Relaxed structures from a DFT study of the hcp Ru(0001) / 7.2 F atoms per nm² / CsCl-type RuAl(110) junction

They can include metastable forms and reference structures, such as a clean host or a free molecule. Learned potentials proposed many of the starting structures, and made any amorphous part.

The stack (Al44F7Ru119), relaxed in r2SCAN under constraints:
170
Lattice="7.231 0 0 2.4955 13.5281 0 0 0 35" pbc="T T F"
Ru 4.129 0.6 6.5
Ru 6.705 1.501 6.5
Ru 2.051 2.403 6.5
Ru 4.628 3.305 6.5
Ru 7.204 4.207 6.5
Ru 2.55 5.109 6.5
Ru 5.127 6.011 6.5
Ru 7.704 6.913 6.5
Ru 3.049 7.815 6.5
Ru 5.626 8.716 6.5
Ru 8.203 9.618 6.5
Ru 3.548 10.52 6.5
Ru 6.125 11.422 6.5
Ru 8.702 12.324 6.5
Ru 4.048 13.226 6.5
Ru 7.23 0.002 8.614
Ru 2.576 0.904 8.614
Ru 5.153 1.805 8.614
Ru 7.73 2.707 8.614
Ru 3.075 3.609 8.614
Ru 5.652 4.511 8.614
Ru 8.229 5.413 8.614
Ru 3.574 6.315 8.614
Ru 6.151 7.217 8.614
Ru 8.728 8.118 8.614
Ru 4.073 9.02 8.614
Ru 6.65 9.922 8.614
Ru 9.227 10.824 8.614
Ru 4.573 11.726 8.614
Ru 7.149 12.628 8.614
Ru 4.127 0.605 10.718
Ru 6.702 1.503 10.714
Ru 2.046 2.402 10.719
Ru 4.625 3.304 10.724
Ru 7.203 4.212 10.73
Ru 2.551 5.109 10.734
Ru 5.129 6.006 10.735
Ru 7.707 6.904 10.739
Ru 3.045 7.813 10.734
Ru 5.63 8.719 10.741
Ru 8.209 9.623 10.733
Ru 3.55 10.526 10.733
Ru 6.123 11.425 10.721
Ru 8.703 12.323 10.724
Ru 4.045 13.228 10.719
Ru 2.572 0.906 12.841
Ru 5.163 1.786 12.847
Ru 7.728 2.707 12.844
Ru 3.054 3.598 12.837
Ru 1.501 8.127 12.843
Ru 4.057 9.004 12.845
Ru 4.569 11.734 12.847
Ru 7.146 12.644 12.822
Ru 0.007 0.022 12.854
Ru 5.646 4.514 12.878
Ru 1.009 5.401 12.872
Ru 3.58 6.318 12.859
Ru 6.152 7.202 12.851
Ru 6.661 9.937 12.861
Ru 2.001 10.824 12.863
Ru 4.592 3.266 14.914
Ru 2.599 5.078 14.937
Ru 5.114 6.032 14.95
Ru 7.709 6.93 14.859
Ru 3.058 7.812 14.914
Ru 5.616 8.702 14.905
Ru 3.594 10.498 14.934
Ru 6.126 11.461 14.922
Ru 8.709 12.366 14.915
Ru 4.14 0.6 14.97
Ru 6.703 1.501 14.98
Ru 2.017 2.399 14.983
Ru 7.194 4.215 14.955
Ru 8.235 9.605 14.956
Ru 4.037 13.216 14.967
Al 6.594 10.021 16.936
Al 2.085 10.91 16.933
Ru 2.581 0.859 17.044
Al 5.554 4.205 17.024
F 7.634 6.775 16.963
Ru 0.047 0.002 17.136
Ru 5.191 1.637 17.11
Ru 7.706 2.684 17.134
Ru 3.044 3.452 17.128
Al 1.272 5.263 17.136
Al 4.612 7.834 17.071
Ru 4.579 11.754 17.12
Ru 7.21 12.662 17.066
F 6.239 8.465 18.031
F 2.556 6.404 18.107
F 4.985 6.504 18.269
F 3.838 8.808 18.396
F 8.536 8.481 18.656
F 7.771 5.578 18.961
Ru 2.034 2.321 19.237
Ru 6.581 11.472 19.175
Ru 6.712 1.343 19.33
Ru 4.479 3.091 19.278
Ru 4.25 13.225 19.299
Al 4.211 0.521 19.366
Al 6.977 3.87 19.442
Al 4.261 10.45 19.365
Al 9.071 12.284 19.4
Al 4.205 5.503 19.555
Al 1.773 7.042 19.628
Al 7.027 9.046 19.607
Ru 3.114 11.39 21.417
Al 0.613 0.411 21.529
Ru 3.05 1.309 21.462
Al 5.499 2.117 21.542
Ru 0.708 2.944 21.492
Al 3.075 3.835 21.48
Ru 5.534 4.654 21.499
Ru 3.089 6.375 21.545
Ru 5.534 9.714 21.481
Al 7.94 10.624 21.542
Al 5.51 12.271 21.487
Ru 7.911 13.121 21.455
Al 5.514 7.186 21.589
Ru 7.919 8.014 21.648
Al 3.132 8.883 21.606
Al 7.908 5.472 21.708
Ru 4.271 2.954 23.65
Al 4.315 10.578 23.642
Al 9.15 12.266 23.63
Ru 4.343 13.111 23.639
Al 4.266 0.428 23.658
Ru 6.677 1.27 23.662
Al 1.866 2.105 23.663
Al 6.697 3.809 23.679
Ru 1.903 4.63 23.689
Al 4.315 5.49 23.674
Ru 6.696 6.353 23.714
Al 1.913 7.183 23.745
Ru 4.321 8.042 23.696
Al 6.703 8.911 23.707
Ru 1.907 9.74 23.665
Ru 6.73 11.437 23.655
Al 0.648 0.428 25.791
Ru 3.063 1.274 25.791
Al 5.479 2.119 25.791
Ru 0.664 2.965 25.791
Al 3.079 3.81 25.791
Ru 5.495 4.656 25.791
Al 7.911 5.501 25.791
Ru 3.095 6.347 25.791
Al 5.511 7.192 25.791
Ru 7.926 8.038 25.791
Al 3.111 8.883 25.791
Ru 5.527 9.729 25.791
Al 7.942 10.574 25.791
Ru 3.127 11.42 25.791
Al 5.543 12.265 25.791
Ru 7.958 13.111 25.791
Al 4.263 0.428 27.922
Ru 6.679 1.274 27.922
Al 1.863 2.119 27.922
Ru 4.279 2.965 27.922
Al 6.695 3.81 27.922
Ru 1.879 4.656 27.922
Al 4.295 5.501 27.922
Ru 6.711 6.347 27.922
Al 1.895 7.192 27.922
Ru 4.311 8.038 27.922
Al 6.727 8.883 27.922
Ru 1.911 9.729 27.922
Al 4.327 10.574 27.922
Ru 6.743 11.42 27.922
Al 9.158 12.265 27.922
Ru 4.343 13.111 27.922

The stack (Al44F7Ru119), relaxed in r2SCAN under constraints:
170
Lattice="7.231 0 0 2.4955 13.5281 0 0 0 35" pbc="T T F"
Ru 4.129 0.6 6.5
Ru 6.705 1.501 6.5
Ru 2.051 2.403 6.5
Ru 4.628 3.305 6.5
Ru 7.204 4.207 6.5
Ru 2.55 5.109 6.5
Ru 5.127 6.011 6.5
Ru 7.704 6.913 6.5
Ru 3.049 7.815 6.5
Ru 5.626 8.716 6.5
Ru 8.203 9.618 6.5
Ru 3.548 10.52 6.5
Ru 6.125 11.422 6.5
Ru 8.702 12.324 6.5
Ru 4.048 13.226 6.5
Ru 7.23 0.002 8.614
Ru 2.576 0.904 8.614
Ru 5.153 1.805 8.614
Ru 7.73 2.707 8.614
Ru 3.075 3.609 8.614
Ru 5.652 4.511 8.614
Ru 8.229 5.413 8.614
Ru 3.574 6.315 8.614
Ru 6.151 7.217 8.614
Ru 8.728 8.118 8.614
Ru 4.073 9.02 8.614
Ru 6.65 9.922 8.614
Ru 9.227 10.824 8.614
Ru 4.573 11.726 8.614
Ru 7.149 12.628 8.614
Ru 4.127 0.602 10.727
Ru 6.7 1.51 10.728
Ru 2.045 2.403 10.721
Ru 4.62 3.303 10.735
Ru 7.199 4.203 10.736
Ru 2.547 5.103 10.735
Ru 5.127 5.999 10.733
Ru 7.704 6.897 10.728
Ru 3.052 7.804 10.719
Ru 5.628 8.715 10.715
Ru 8.207 9.625 10.714
Ru 3.552 10.532 10.727
Ru 6.129 11.434 10.729
Ru 8.705 12.335 10.729
Ru 4.044 13.234 10.739
Ru 3.055 3.602 12.844
Ru 6.134 7.217 12.836
Ru 1.499 8.114 12.822
Ru 4.08 9.008 12.822
Ru 6.651 9.915 12.822
Ru 7.154 12.637 12.844
Ru 7.218 0.02 12.851
Ru 2.585 0.931 12.863
Ru 5.148 1.797 12.862
Ru 0.503 2.699 12.869
Ru 5.639 4.499 12.872
Ru 8.217 5.415 12.881
Ru 3.574 6.313 12.868
Ru 9.219 10.829 12.858
Ru 4.586 11.737 12.861
Ru 5.131 6.035 14.941
Ru 7.688 6.982 14.859
Ru 3.044 7.848 14.856
Ru 5.628 8.72 14.856
Ru 8.198 9.578 14.87
Ru 3.558 10.451 14.86
Ru 6.18 11.378 14.918
Ru 4.035 13.267 14.938
Ru 4.114 0.577 14.982
Ru 6.712 1.522 14.996
Ru 2.042 2.423 15.02
Ru 4.576 3.305 14.977
Ru 7.163 4.228 14.988
Ru 2.549 5.118 14.971
Ru 8.709 12.31 14.966
Al 4.766 11.906 16.919
Ru 0.021 0.05 17.088
Ru 5.145 1.718 17.08
Al 8.177 5.379 17.059
Al 3.687 6.342 17.089
Al 9.166 10.998 17.128
Ru 2.587 0.941 17.166
Ru 7.705 2.651 17.214
Ru 3.01 3.585 17.226
Al 5.529 4.363 17.153
Ru 7.134 12.654 17.15
F 3.766 10.499 17.382
F 6.984 6.729 17.62
F 2.07 6.721 17.799
F 4.193 7.989 17.804
F 8.927 9.343 17.766
F 5.662 9.732 18.858
Ru 6.689 1.387 19.247
Ru 4.104 0.405 19.341
Ru 8.844 12.263 19.331
Ru 1.864 2.14 19.375
Al 4.363 2.918 19.374
Ru 6.829 3.953 19.365
Ru 4.48 5.403 19.353
Al 6.813 6.549 19.445
F 7.801 8.115 19.408
Al 6.521 11.292 19.407
Al 4.078 13.143 19.372
Al 2.034 4.62 19.483
Al 4.498 8.408 19.505
Al 8.965 9.574 19.571
Ru 0.56 0.434 21.475
Ru 5.47 2.119 21.479
Ru 3.099 3.795 21.538
Ru 7.917 5.515 21.499
Al 3.075 6.34 21.521
Ru 5.453 7.204 21.452
Ru 3.096 8.89 21.487
Ru 7.874 10.605 21.537
Al 3.063 11.415 21.464
Ru 5.439 12.278 21.456
Al 3.017 1.281 21.582
Al 0.658 2.971 21.567
Al 5.497 4.657 21.608
Al 7.868 13.133 21.556
Al 7.866 8.051 21.654
Al 5.504 9.763 21.711
Ru 4.221 0.434 23.675
Al 6.635 1.274 23.663
Ru 1.818 2.116 23.676
Al 4.243 2.969 23.687
Ru 6.662 3.806 23.686
Al 1.857 4.656 23.667
Ru 4.258 5.508 23.686
Al 6.681 6.349 23.656
Ru 1.874 7.19 23.677
Al 4.281 8.039 23.682
Ru 6.682 8.881 23.717
Al 1.851 9.73 23.672
Ru 4.242 10.597 23.682
Al 6.668 11.428 23.678
Ru 9.115 12.273 23.664
Al 4.294 13.117 23.671
Ru 0.604 0.434 25.798
Al 3.019 1.28 25.798
Ru 5.435 2.125 25.798
Al 0.62 2.971 25.798
Ru 3.035 3.816 25.798
Al 5.451 4.662 25.798
Ru 7.867 5.507 25.798
Al 3.051 6.353 25.798
Ru 5.467 7.198 25.798
Al 7.883 8.044 25.798
Ru 3.067 8.889 25.798
Al 5.483 9.735 25.798
Ru 7.899 10.58 25.798
Al 3.083 11.426 25.798
Ru 5.499 12.271 25.798
Al 7.915 13.117 25.798
Ru 4.219 0.434 27.929
Al 6.635 1.28 27.929
Ru 1.82 2.125 27.929
Al 4.235 2.971 27.929
Ru 6.651 3.816 27.929
Al 1.836 4.662 27.929
Ru 4.251 5.507 27.929
Al 6.667 6.353 27.929
Ru 1.851 7.198 27.929
Al 4.267 8.044 27.929
Ru 6.683 8.889 27.929
Al 1.867 9.735 27.929
Ru 4.283 10.58 27.929
Al 6.699 11.426 27.929
Ru 9.114 12.271 27.929
Al 4.299 13.117 27.929

The stack (Al44F7Ru120), relaxed in r2SCAN under constraints:
171
Lattice="7.231 0 0 2.4955 13.5281 0 0 0 35" pbc="T T F"
Ru 4.129 0.6 6.5
Ru 6.705 1.501 6.5
Ru 2.051 2.403 6.5
Ru 4.628 3.305 6.5
Ru 7.204 4.207 6.5
Ru 2.55 5.109 6.5
Ru 5.127 6.011 6.5
Ru 7.704 6.913 6.5
Ru 3.049 7.815 6.5
Ru 5.626 8.716 6.5
Ru 8.203 9.618 6.5
Ru 3.548 10.52 6.5
Ru 6.125 11.422 6.5
Ru 8.702 12.324 6.5
Ru 4.048 13.226 6.5
Ru 7.23 0.002 8.614
Ru 2.576 0.904 8.614
Ru 5.153 1.805 8.614
Ru 7.73 2.707 8.614
Ru 3.075 3.609 8.614
Ru 5.652 4.511 8.614
Ru 8.229 5.413 8.614
Ru 3.574 6.315 8.614
Ru 6.151 7.217 8.614
Ru 8.728 8.118 8.614
Ru 4.073 9.02 8.614
Ru 6.65 9.922 8.614
Ru 9.227 10.824 8.614
Ru 4.573 11.726 8.614
Ru 7.149 12.628 8.614
Ru 4.128 0.602 10.726
Ru 6.705 1.507 10.723
Ru 2.048 2.398 10.719
Ru 4.621 3.302 10.728
Ru 7.201 4.203 10.719
Ru 2.548 5.102 10.73
Ru 5.128 6.004 10.726
Ru 7.705 6.908 10.726
Ru 3.049 7.813 10.712
Ru 5.628 8.724 10.721
Ru 8.202 9.624 10.718
Ru 3.551 10.528 10.734
Ru 6.128 11.432 10.736
Ru 8.706 12.334 10.733
Ru 4.049 13.228 10.737
Ru 3.065 3.599 12.834
Ru 3.547 6.325 12.838
Ru 6.148 7.232 12.837
Ru 1.497 8.114 12.833
Ru 4.088 8.993 12.829
Ru 7.156 12.642 12.843
Ru 0.007 0.022 12.856
Ru 2.584 0.922 12.868
Ru 5.156 1.805 12.851
Ru 0.507 2.696 12.864
Ru 5.638 4.485 12.85
Ru 8.219 5.418 12.854
Ru 6.649 9.924 12.855
Ru 9.211 10.831 12.86
Ru 4.595 11.736 12.875
Ru 3.571 10.455 14.839
Ru 7.189 4.186 14.922
Ru 2.542 5.101 14.932
Ru 5.122 5.989 14.866
Ru 7.666 6.944 14.887
Ru 3.057 7.823 14.87
Ru 5.635 8.683 14.914
Ru 8.191 9.562 14.883
Ru 8.714 12.336 14.944
Ru 4.122 0.606 14.97
Ru 6.728 1.525 14.989
Ru 2.057 2.431 15.013
Ru 4.589 3.326 14.971
Ru 6.171 11.411 14.959
Ru 4.057 13.248 14.97
Ru 5.923 6.943 17.029
Al 4.764 11.816 17.034
Ru 0.06 0.112 17.092
Ru 5.165 1.786 17.076
Al 5.551 4.424 17.136
Al 8.064 5.402 17.07
Al 3.498 6.219 17.086
F 3.521 10.399 17.077
Al 9.077 11.158 17.114
Ru 7.166 12.815 17.115
Ru 2.602 0.958 17.173
Ru 0.501 2.694 17.188
Ru 3.022 3.641 17.209
F 8.387 9.578 17.531
F 1.891 6.886 17.591
F 5.522 8.709 18.227
F 5.209 10.973 18.595
F 3.03 8.941 19.005
F 7.817 8.074 19.225
Ru 4.141 0.578 19.341
Ru 6.739 1.499 19.259
Ru 6.934 4.102 19.292
Ru 4.491 5.584 19.297
Ru 8.904 12.375 19.331
Ru 1.91 2.286 19.366
Al 4.438 3.073 19.371
Al 4.476 8.021 19.444
Al 8.66 9.673 19.394
Al 4.118 13.312 19.416
Al 2.102 4.807 19.505
Al 6.848 6.589 19.6
Al 6.571 11.621 19.565
Ru 0.58 0.56 21.509
Ru 5.504 2.241 21.488
Ru 3.146 3.915 21.544
Al 3.124 6.443 21.543
Ru 7.885 10.651 21.499
Al 3.033 11.544 21.519
Al 3.045 1.409 21.599
Al 0.686 3.102 21.559
Al 5.533 4.796 21.572
Ru 7.959 5.635 21.583
Ru 5.476 7.355 21.57
Ru 3.074 9.006 21.648
Ru 5.427 12.417 21.576
Al 7.887 13.232 21.569
Al 5.501 9.869 21.68
Al 7.885 8.15 21.757
Ru 4.242 0.552 23.703
Al 6.652 1.402 23.691
Ru 1.84 2.239 23.699
Al 4.268 3.084 23.714
Ru 6.683 3.927 23.7
Al 1.892 4.767 23.715
Ru 4.29 5.619 23.709
Al 6.706 6.469 23.723
Ru 1.9 7.302 23.742
Al 4.287 8.169 23.742
Al 1.865 9.858 23.731
Ru 4.274 10.716 23.717
Al 6.704 11.538 23.703
Ru 9.127 12.398 23.696
Al 4.302 13.243 23.737
Ru 6.688 9.01 23.761
Ru 0.625 0.554 25.835
Al 3.041 1.4 25.835
Ru 5.457 2.245 25.835
Al 0.641 3.091 25.835
Ru 3.057 3.936 25.835
Al 5.473 4.782 25.835
Ru 7.888 5.627 25.835
Al 3.073 6.473 25.835
Ru 5.489 7.318 25.835
Al 7.904 8.164 25.835
Ru 3.089 9.009 25.835
Al 5.504 9.855 25.835
Ru 7.92 10.7 25.835
Al 3.105 11.546 25.835
Ru 5.52 12.391 25.835
Al 7.936 13.237 25.835
Ru 4.241 0.554 27.967
Al 6.656 1.4 27.967
Ru 1.841 2.245 27.967
Al 4.257 3.091 27.967
Ru 6.672 3.936 27.967
Al 1.857 4.782 27.967
Ru 4.273 5.627 27.967
Al 6.688 6.473 27.967
Ru 1.873 7.318 27.967
Al 4.289 8.164 27.967
Ru 6.704 9.009 27.967
Al 1.889 9.855 27.967
Ru 4.305 10.7 27.967
Al 6.72 11.546 27.967
Ru 9.136 12.391 27.967
Al 4.321 13.237 27.967

The stack (Al44F7Ru119), relaxed in r2SCAN under constraints:
170
Lattice="7.231 0 0 2.4955 13.5281 0 0 0 35" pbc="T T F"
Ru 4.129 0.6 6.5
Ru 6.705 1.501 6.5
Ru 2.051 2.403 6.5
Ru 4.628 3.305 6.5
Ru 7.204 4.207 6.5
Ru 2.55 5.109 6.5
Ru 5.127 6.011 6.5
Ru 7.704 6.913 6.5
Ru 3.049 7.815 6.5
Ru 5.626 8.716 6.5
Ru 8.203 9.618 6.5
Ru 3.548 10.52 6.5
Ru 6.125 11.422 6.5
Ru 8.702 12.324 6.5
Ru 4.048 13.226 6.5
Ru 7.23 0.002 8.614
Ru 2.576 0.904 8.614
Ru 5.153 1.805 8.614
Ru 7.73 2.707 8.614
Ru 3.075 3.609 8.614
Ru 5.652 4.511 8.614
Ru 8.229 5.413 8.614
Ru 3.574 6.315 8.614
Ru 6.151 7.217 8.614
Ru 8.728 8.118 8.614
Ru 4.073 9.02 8.614
Ru 6.65 9.922 8.614
Ru 9.227 10.824 8.614
Ru 4.573 11.726 8.614
Ru 7.149 12.628 8.614
Ru 4.127 0.601 10.727
Ru 6.702 1.508 10.726
Ru 2.048 2.405 10.719
Ru 4.619 3.303 10.734
Ru 7.204 4.202 10.736
Ru 2.553 5.103 10.736
Ru 5.131 6 10.731
Ru 7.705 6.894 10.728
Ru 3.057 7.802 10.714
Ru 5.626 8.715 10.714
Ru 8.201 9.624 10.716
Ru 3.551 10.529 10.73
Ru 6.127 11.435 10.729
Ru 8.702 12.337 10.729
Ru 4.044 13.231 10.739
Ru 6.149 7.223 12.838
Ru 1.506 8.103 12.811
Ru 4.081 8.993 12.82
Ru 6.639 9.922 12.828
Ru 9.203 10.827 12.843
Ru 7.22 0.019 12.854
Ru 2.586 0.933 12.861
Ru 5.149 1.802 12.858
Ru 0.511 2.695 12.87
Ru 3.059 3.608 12.857
Ru 5.641 4.492 12.863
Ru 8.228 5.417 12.882
Ru 3.578 6.316 12.867
Ru 4.591 11.738 12.866
Ru 7.144 12.637 12.851
Ru 3.535 10.45 14.824
Ru 5.186 6 14.91
Ru 7.696 6.973 14.88
Ru 3.014 7.832 14.864
Ru 5.641 8.719 14.862
Ru 8.177 9.559 14.852
Ru 8.706 12.312 14.947
Ru 4.036 13.267 14.945
Ru 4.114 0.598 14.978
Ru 6.711 1.529 14.989
Ru 2.053 2.424 15.014
Ru 4.587 3.314 14.986
Ru 7.172 4.21 14.981
Ru 2.561 5.157 15.005
Ru 6.167 11.381 14.962
Al 4.65 11.838 16.927
Al 3.818 6.36 17.033
F 3.455 10.369 17.031
Ru 0.009 0.031 17.067
Ru 5.157 1.742 17.089
Al 0.971 5.267 17.052
Al 8.875 10.882 17.085
Ru 7.12 12.717 17.126
Ru 2.592 0.942 17.164
Ru 0.502 2.609 17.2
Ru 3.013 3.614 17.233
Al 5.583 4.382 17.166
F 4.619 8.046 17.376
F 7.753 6.845 17.951
F 8.589 9.276 17.96
F 4.687 11.376 18.715
F 6.069 9.501 18.784
Al 4.91 8.138 19.164
F 3.429 9.109 19.209
Ru 4.121 0.445 19.34
Ru 6.75 1.364 19.253
Ru 6.883 3.902 19.346
Ru 4.479 5.51 19.271
Ru 8.813 12.318 19.279
Ru 1.904 2.159 19.379
Al 4.413 2.975 19.37
Al 6.523 11.259 19.41
Al 4.114 13.14 19.365
Al 2.087 4.676 19.495
Al 6.89 6.337 19.485
Al 1.854 9.875 19.585
Ru 5.557 7.296 21.409
Ru 0.64 0.458 21.478
Ru 5.547 2.166 21.466
Ru 3.176 3.828 21.537
Ru 8.02 5.58 21.519
Al 3.201 6.363 21.494
Ru 7.931 10.613 21.529
Ru 5.521 12.315 21.524
Al 3.09 1.321 21.59
Al 0.728 3.023 21.572
Al 5.58 4.721 21.559
Al 7.957 8.097 21.631
Ru 3.173 8.903 21.627
Al 3.105 11.476 21.582
Al 7.946 13.167 21.56
Al 5.568 9.793 21.725
Ru 4.298 0.476 23.683
Al 6.709 1.326 23.661
Ru 1.895 2.157 23.683
Al 4.327 3.008 23.69
Ru 6.741 3.859 23.678
Al 1.94 4.701 23.683
Ru 4.348 5.545 23.673
Al 6.762 6.399 23.661
Ru 1.96 7.238 23.683
Al 4.374 8.071 23.705
Ru 6.769 8.919 23.723
Al 1.93 9.778 23.694
Ru 4.33 10.626 23.717
Al 6.751 11.461 23.697
Ru 9.179 12.323 23.688
Al 4.364 13.154 23.699
Ru 0.685 0.476 25.807
Al 3.101 1.322 25.807
Ru 5.516 2.167 25.807
Al 0.701 3.013 25.807
Ru 3.117 3.858 25.807
Al 5.532 4.704 25.807
Ru 7.948 5.549 25.807
Al 3.133 6.395 25.807
Ru 5.548 7.24 25.807
Al 7.964 8.086 25.807
Ru 3.149 8.931 25.807
Al 5.564 9.777 25.807
Ru 7.98 10.623 25.807
Al 3.165 11.468 25.807
Ru 5.58 12.314 25.807
Al 7.996 13.159 25.807
Ru 4.301 0.476 27.938
Al 6.716 1.322 27.938
Ru 1.901 2.167 27.938
Al 4.317 3.013 27.938
Ru 6.732 3.858 27.938
Al 1.917 4.704 27.938
Ru 4.333 5.549 27.938
Al 6.748 6.395 27.938
Ru 1.933 7.24 27.938
Al 4.349 8.086 27.938
Ru 6.764 8.931 27.938
Al 1.949 9.777 27.938
Ru 4.364 10.623 27.938
Al 6.78 11.468 27.938
Ru 9.196 12.314 27.938
Al 4.38 13.159 27.938

The stack (Al44F7Ru120), relaxed in r2SCAN under constraints:
171
Lattice="7.231 0 0 2.4955 13.5281 0 0 0 35" pbc="T T F"
Ru 4.129 0.6 6.5
Ru 6.705 1.501 6.5
Ru 2.051 2.403 6.5
Ru 4.628 3.305 6.5
Ru 7.204 4.207 6.5
Ru 2.55 5.109 6.5
Ru 5.127 6.011 6.5
Ru 7.704 6.913 6.5
Ru 3.049 7.815 6.5
Ru 5.626 8.716 6.5
Ru 8.203 9.618 6.5
Ru 3.548 10.52 6.5
Ru 6.125 11.422 6.5
Ru 8.702 12.324 6.5
Ru 4.048 13.226 6.5
Ru 7.23 0.002 8.614
Ru 2.576 0.904 8.614
Ru 5.153 1.805 8.614
Ru 7.73 2.707 8.614
Ru 3.075 3.609 8.614
Ru 5.652 4.511 8.614
Ru 8.229 5.413 8.614
Ru 3.574 6.315 8.614
Ru 6.151 7.217 8.614
Ru 8.728 8.118 8.614
Ru 4.073 9.02 8.614
Ru 6.65 9.922 8.614
Ru 9.227 10.824 8.614
Ru 4.573 11.726 8.614
Ru 7.149 12.628 8.614
Ru 4.127 0.597 10.725
Ru 6.704 1.504 10.725
Ru 2.048 2.397 10.717
Ru 4.618 3.301 10.727
Ru 7.199 4.199 10.722
Ru 2.548 5.106 10.728
Ru 5.128 6.008 10.729
Ru 7.704 6.903 10.735
Ru 3.049 7.811 10.731
Ru 5.622 8.716 10.717
Ru 8.201 9.624 10.717
Ru 3.558 10.52 10.725
Ru 6.13 11.43 10.737
Ru 8.704 12.336 10.727
Ru 4.05 13.231 10.747
Ru 3.056 3.604 12.835
Ru 3.561 6.311 12.848
Ru 6.144 7.237 12.843
Ru 8.721 8.132 12.842
Ru 4.1 9.009 12.85
Ru 6.644 9.9 12.838
Ru 9.223 10.848 12.829
Ru 7.23 0.008 12.86
Ru 2.582 0.921 12.872
Ru 5.15 1.798 12.853
Ru 0.508 2.683 12.856
Ru 5.63 4.494 12.85
Ru 8.224 5.399 12.854
Ru 4.578 11.739 12.864
Ru 7.164 12.638 12.857
Ru 3.544 10.478 14.835
Ru 7.177 4.165 14.912
Ru 2.547 5.108 14.946
Ru 5.122 6.03 14.889
Ru 7.677 6.887 14.904
Ru 3.046 7.836 14.853
Ru 8.183 9.686 14.862
Ru 6.194 11.421 14.919
Ru 4.119 0.597 14.968
Ru 6.71 1.524 14.974
Ru 2.054 2.426 15.016
Ru 4.585 3.301 14.958
Ru 5.662 8.658 14.951
Ru 8.712 12.289 14.981
Ru 4.034 13.237 15
F 3.924 10.181 16.903
Al 8.134 5.199 17.031
Al 8.079 8.262 17.048
Al 4.711 11.766 16.997
Ru 7.196 0.063 17.067
Ru 5.167 1.718 17.081
Al 5.579 4.308 17.115
Al 3.648 6.219 17.086
Ru 7.164 12.674 17.117
Ru 2.624 0.941 17.161
Ru 0.526 2.611 17.18
Ru 3.037 3.633 17.205
Ru 6.156 6.775 17.21
F 2.65 7.757 17.2
F 8.584 9.848 17.756
F 4.048 11.642 18.713
F 5.93 9.901 18.767
Al 5.106 8.254 19.085
F 3.523 9.15 19.11
Ru 7.013 4.138 19.25
F 8.488 8.026 19.167
Ru 4.264 0.528 19.327
Ru 6.808 1.515 19.281
Ru 4.573 5.642 19.315
Ru 8.942 12.518 19.312
Ru 1.976 2.296 19.357
Al 4.494 3.094 19.379
Al 2.212 4.832 19.49
Al 7.117 6.661 19.523
Al 1.875 9.75 19.504
Al 6.688 11.452 19.48
Al 4.339 13.307 19.454
Ru 5.651 7.422 21.449
Ru 0.731 0.584 21.487
Ru 5.651 2.285 21.474
Al 0.828 3.147 21.538
Ru 3.286 3.939 21.539
Al 5.68 4.849 21.541
Al 3.3 6.466 21.52
Ru 8.12 10.717 21.474
Ru 5.63 12.41 21.544
Al 3.189 1.426 21.568
Ru 8.114 5.682 21.563
Al 3.24 11.588 21.615
Al 8.044 13.276 21.578
Al 8.072 8.21 21.731
Ru 3.322 9.017 21.651
Al 5.729 9.908 21.698
Ru 4.406 0.595 23.688
Al 6.816 1.441 23.68
Ru 1.998 2.269 23.678
Al 4.427 3.12 23.705
Ru 6.843 3.968 23.678
Al 2.054 4.806 23.702
Ru 4.463 5.653 23.685
Al 6.872 6.516 23.69
Ru 2.082 7.345 23.712
Al 4.492 8.185 23.73
Ru 6.886 9.05 23.745
Al 2.058 9.897 23.709
Ru 4.464 10.737 23.727
Al 6.885 11.58 23.692
Ru 9.296 12.441 23.704
Al 4.477 13.269 23.71
Ru 0.801 0.589 25.821
Al 3.216 1.435 25.821
Ru 5.632 2.28 25.821
Al 0.816 3.126 25.821
Ru 3.232 3.971 25.821
Al 5.648 4.817 25.821
Ru 8.063 5.662 25.821
Al 3.248 6.508 25.821
Ru 5.664 7.353 25.821
Al 8.079 8.199 25.821
Ru 3.264 9.044 25.821
Al 5.68 9.89 25.821
Ru 8.095 10.735 25.821
Al 3.28 11.581 25.821
Ru 5.696 12.426 25.821
Al 8.111 13.272 25.821
Ru 4.416 0.589 27.952
Al 6.832 1.435 27.952
Ru 2.016 2.28 27.952
Al 4.432 3.126 27.952
Ru 6.848 3.971 27.952
Al 2.032 4.817 27.952
Ru 4.448 5.662 27.952
Al 6.864 6.508 27.952
Ru 2.048 7.353 27.952
Al 4.464 8.199 27.952
Ru 6.88 9.044 27.952
Al 2.064 9.89 27.952
Ru 4.48 10.735 27.952
Al 6.896 11.581 27.952
Ru 9.311 12.426 27.952
Al 4.496 13.272 27.952
